Relaxed crystal structures

Cs4HgCrCl8 (C2/m), relaxed in r2SCAN+U:
{"group": "C2/m", "cell": {"a": 7.458, "b": 16.911, "c": 7.474, "beta": 89.89}, "sites": [["Cr", "2a", 0, 0, 0], ["Hg", "2d", 0, 0.5, 0.5], ["Cs", "4g", 0, 0.3573, 0], ["Cs", "4h", 0, 0.1386, 0.5], ["Cl", "4g", 0, 0.1441, 0], ["Cl", "4h", 0, 0.3411, 0.5], ["Cl", "4i", 0.2286, 0, 0.2249], ["Cl", "4i", 0.2589, 0, 0.7445]]}

HgAl2CrCl8 (P-4), relaxed in r2SCAN+U:
{"group": "P-4", "cell": {"a": 7.727, "c": 5.901}, "sites": [["Cr", "1a", 0, 0, 0], ["Hg", "1b", 0, 0, 0.5], ["Al", "2g", 0.5, 0, 0.2379], ["Cl", "4h", 0.2982, 0.0968, -0.0011], ["Cl", "4h", 0.4003, 0.7937, 0.4267]]}

HgGa2CrCl8 (P-4), relaxed in r2SCAN+U:
{"group": "P-4", "cell": {"a": 7.738, "c": 5.918}, "sites": [["Cr", "1a", 0, 0, 0], ["Hg", "1b", 0, 0, 0.5], ["Ga", "2g", 0.5, 0, 0.2428], ["Cl", "4h", 0.296, 0.0997, -0.0027], ["Cl", "4h", 0.3989, 0.7889, 0.4309]]}

HgGa2CrCl8 (P-1), relaxed in r2SCAN+U:
{"group": "P-1", "cell": {"a": 6.033, "b": 10.401, "c": 5.997, "alpha": 89.43, "beta": 68.64, "gamma": 77.63}, "sites": [["Cr", "1a", 0, 0, 0], ["Hg", "1b", 0, 0, 0.5], ["Ga", "2i", 0.3766, 0.2757, 0.021], ["Cl", "2i", 0.3532, 0.092, 0.8277], ["Cl", "2i", 0.7464, 0.2168, 0.0642], ["Cl", "2i", 0.4089, 0.4213, 0.769], ["Cl", "2i", 0.1041, 0.3108, 0.3718]]}

HgZnCrCl4 (I-4), relaxed in r2SCAN+U:
{"group": "I-4", "cell": {"a": 7.741, "c": 5.828}, "sites": [["Cr", "2a", 0, 0, 0], ["Hg", "2b", 0, 0, 0.5], ["Zn", "2d", 0, 0.5, 0.75], ["Cl", "8g", 0.2913, 0.1015, 0.0079]]}

HgZn3CrCl8 (C2), relaxed in r2SCAN+U:
{"group": "C2", "cell": {"a": 11.456, "b": 5.668, "c": 10.68, "beta": 111.56}, "sites": [["Cr", "2a", 0, 0, 0], ["Hg", "2a", 0, 0.5009, 0], ["Zn", "4c", 0.3368, 0.2483, 0.2668], ["Zn", "2b", 0, 0.2445, 0.5], ["Cl", "4c", 0.1608, 0.0185, 0.2183], ["Cl", "4c", 0.3412, 0.4883, 0.0973], ["Cl", "4c", 0.502, -0.0058, 0.3321], ["Cl", "4c", 0.3309, 0.4995, 0.4326]]}

HgBe3CrCl8 (C2), relaxed in r2SCAN+U:
{"group": "C2", "cell": {"a": 10.687, "b": 5.729, "c": 10.393, "beta": 106.99}, "sites": [["Cr", "2a", 0, 0, 0], ["Hg", "2a", 0, 0.5, 0], ["Be", "4c", 0.3267, 0.2424, 0.2599], ["Be", "2b", 0, 0.7379, 0.5], ["Cl", "4c", 0.1655, 0.0312, 0.212], ["Cl", "4c", 0.3323, 0.4697, 0.1113], ["Cl", "4c", 0.4897, 0.0433, 0.333], ["Cl", "4c", 0.3347, 0.4274, 0.4304]]}
